Relaxed structures: Pm-3m VTc(100) on Ccce AuSn4(010)

5 cells of VTc(100) on 1 of AuSn4(010), with [02-1] along [001]; the film is strained by −2.7% and −3.0% in the plane and +1.4% along its normal. The learned potential PET-MAD placed the film on the substrate, for up to three pairs of terminations. DFT then relaxed up to 6 Å on each side of the interface, with the rest of the substrate held and the rest of the film rigid, and the same atoms of each slab alone.

The interface (4 Au, 16 Sn, 20 Tc and 20 V atoms), relaxed in r2SCAN+rVV10:
60
Lattice="6.5157 0 0 0 6.5326 0 0 0 35.84" pbc="T T F"
Au 6.513 6.525 7.11
Sn 4.656 1.823 7.495
Sn 1.854 4.696 7.491
Sn 1.808 1.851 7.551
Sn 4.698 4.671 7.555
Sn 1.076 1.083 10.356
Sn 4.334 2.194 10.387
Sn 2.18 4.349 10.388
Sn 5.443 5.458 10.357
Au 3.258 0 11.91
Au 0 3.266 11.91
Sn 5.434 1.018 13.414
Sn 4.252 4.321 13.417
Sn 1.029 5.473 13.425
Sn 2.168 2.166 13.451
Au 2.281 1.973 16.196
Sn 4.802 0.74 16.316
Sn 3.632 4.461 16.346
Sn 1.063 5.997 16.345
Sn 6.358 3.26 16.403
Tc 2.978 0.044 18.329
Tc 4.269 2.619 18.343
Tc 5.589 5.258 18.295
Tc 0.389 1.321 18.355
Tc 1.708 3.934 18.351
V 4.943 0.669 19.739
V 6.239 3.292 19.729
V 3.638 4.599 19.741
V 1.032 5.901 19.74
V 2.336 1.979 19.764
Tc 2.986 0.02 21.338
Tc 0.376 1.33 21.34
Tc 4.291 2.635 21.338
Tc 1.679 3.943 21.339
Tc 5.591 5.246 21.326
V 4.939 0.675 22.799
V 2.333 1.981 22.803
V 6.244 3.288 22.797
V 3.638 4.594 22.798
V 1.031 5.902 22.798
Tc 2.985 0.021 24.374
Tc 0.379 1.328 24.374
Tc 4.288 2.634 24.374
Tc 1.682 3.941 24.374
Tc 5.591 5.248 24.374
V 4.937 0.674 25.852
V 2.331 1.98 25.852
V 6.24 3.287 25.852
V 3.634 4.593 25.852
V 1.028 5.9 25.852
Tc 2.982 0.021 27.436
Tc 0.376 1.327 27.436
Tc 4.286 2.634 27.436
Tc 1.679 3.94 27.436
Tc 5.589 5.247 27.436
V 4.944 0.676 28.794
V 2.338 1.982 28.794
V 6.247 3.289 28.794
V 3.641 4.595 28.794
V 1.035 5.902 28.794

The strained slab of Pm-3m VTc(100) alone (20 Tc and 20 V atoms), relaxed in r2SCAN+rVV10:
40
Lattice="6.5157 0 0 0 6.5326 0 0 0 24" pbc="T T F"
Tc 2.972 0.012 6.799
Tc 0.35 1.333 6.801
Tc 4.285 2.64 6.801
Tc 1.658 3.918 6.801
Tc 5.592 5.223 6.801
V 4.924 0.666 8.132
V 2.32 1.973 8.133
V 6.228 3.281 8.149
V 3.62 4.589 8.133
V 1.016 5.895 8.132
Tc 2.97 0.014 9.75
Tc 0.364 1.319 9.754
Tc 4.272 2.627 9.755
Tc 1.668 3.934 9.755
Tc 5.576 5.241 9.755
V 4.925 0.667 11.212
V 2.319 1.973 11.212
V 6.228 3.28 11.217
V 3.622 4.587 11.212
V 1.016 5.894 11.212
Tc 2.97 0.014 12.795
Tc 0.364 1.32 12.795
Tc 4.273 2.627 12.795
Tc 1.667 3.933 12.795
Tc 5.576 5.24 12.795
V 4.922 0.666 14.273
V 2.316 1.973 14.273
V 6.225 3.279 14.273
V 3.619 4.586 14.273
V 1.013 5.892 14.273
Tc 2.967 0.013 15.857
Tc 0.361 1.32 15.857
Tc 4.271 2.626 15.857
Tc 1.664 3.933 15.857
Tc 5.574 5.239 15.857
V 4.929 0.668 17.215
V 2.323 1.975 17.215
V 6.232 3.281 17.215
V 3.626 4.588 17.215
V 1.02 5.894 17.215

The interface (4 Au, 16 Sn, 20 Tc and 20 V atoms), relaxed in r2SCAN+rVV10:
60
Lattice="6.5157 0 0 0 6.5326 0 0 0 35.84" pbc="T T F"
Au 6.513 6.525 7.116
Sn 4.656 1.823 7.501
Sn 1.854 4.696 7.496
Sn 1.808 1.851 7.557
Sn 4.698 4.671 7.561
Sn 1.076 1.083 10.362
Sn 4.334 2.194 10.393
Sn 2.18 4.349 10.393
Sn 5.443 5.458 10.363
Au 3.258 0 11.916
Au 0 3.266 11.916
Sn 2.253 2.192 13.386
Sn 0.971 5.533 13.363
Sn 5.406 1.113 13.514
Sn 4.339 4.372 13.545
Sn 4.969 0.142 16.322
Sn 2.398 1.688 16.296
Sn 1.235 5.399 16.281
Sn 6.176 2.879 16.355
Au 3.733 4.175 16.414
V 0.438 0.891 18.263
V 4.326 2.205 18.341
V 1.759 3.522 18.331
V 5.681 4.84 18.341
V 3.031 6.151 18.306
Tc 5.003 0.248 19.764
Tc 2.392 1.562 19.774
Tc 6.3 2.866 19.754
Tc 3.698 4.176 19.771
Tc 1.098 5.484 19.775
V 0.439 0.909 21.314
V 4.352 2.211 21.324
V 1.743 3.519 21.325
V 5.653 4.825 21.326
V 3.047 6.133 21.325
Tc 5.002 0.252 22.802
Tc 2.395 1.56 22.804
Tc 6.304 2.866 22.802
Tc 3.698 4.173 22.806
Tc 1.092 5.479 22.803
V 0.44 0.906 24.377
V 4.349 2.213 24.377
V 1.743 3.519 24.377
V 5.652 4.826 24.377
V 3.046 6.132 24.377
Tc 5.002 0.252 25.853
Tc 2.396 1.558 25.853
Tc 6.305 2.865 25.853
Tc 3.699 4.171 25.853
Tc 1.093 5.478 25.853
V 0.44 0.905 27.448
V 4.35 2.211 27.448
V 1.743 3.518 27.448
V 5.653 4.824 27.448
V 3.047 6.131 27.448
Tc 5.003 0.248 28.797
Tc 2.397 1.554 28.797
Tc 6.307 2.861 28.797
Tc 3.7 4.168 28.797
Tc 1.094 5.474 28.797

The strained slab of Pm-3m VTc(100) alone (20 Tc and 20 V atoms), relaxed in r2SCAN+rVV10:
40
Lattice="6.5157 0 0 0 6.5326 0 0 0 24" pbc="T T F"
V 0.436 0.902 6.747
V 4.346 2.209 6.747
V 1.74 3.515 6.747
V 5.649 4.822 6.747
V 3.043 6.128 6.747
Tc 4.997 0.249 8.12
Tc 2.391 1.555 8.12
Tc 6.3 2.862 8.12
Tc 3.694 4.168 8.12
Tc 1.088 5.475 8.12
V 0.436 0.902 9.714
V 4.345 2.209 9.714
V 1.739 3.515 9.714
V 5.648 4.822 9.714
V 3.042 6.128 9.714
Tc 4.997 0.249 11.191
Tc 2.391 1.555 11.191
Tc 6.3 2.862 11.191
Tc 3.694 4.168 11.191
Tc 1.088 5.475 11.191
V 0.436 0.902 12.767
V 4.345 2.209 12.767
V 1.739 3.515 12.767
V 5.648 4.822 12.767
V 3.042 6.128 12.767
Tc 4.998 0.248 14.243
Tc 2.392 1.554 14.243
Tc 6.301 2.861 14.243
Tc 3.695 4.167 14.243
Tc 1.088 5.474 14.243
V 0.436 0.901 15.838
V 4.346 2.207 15.838
V 1.739 3.514 15.838
V 5.649 4.82 15.838
V 3.042 6.127 15.838
Tc 4.999 0.244 17.187
Tc 2.393 1.551 17.187
Tc 6.303 2.857 17.187
Tc 3.696 4.164 17.187
Tc 1.09 5.47 17.187
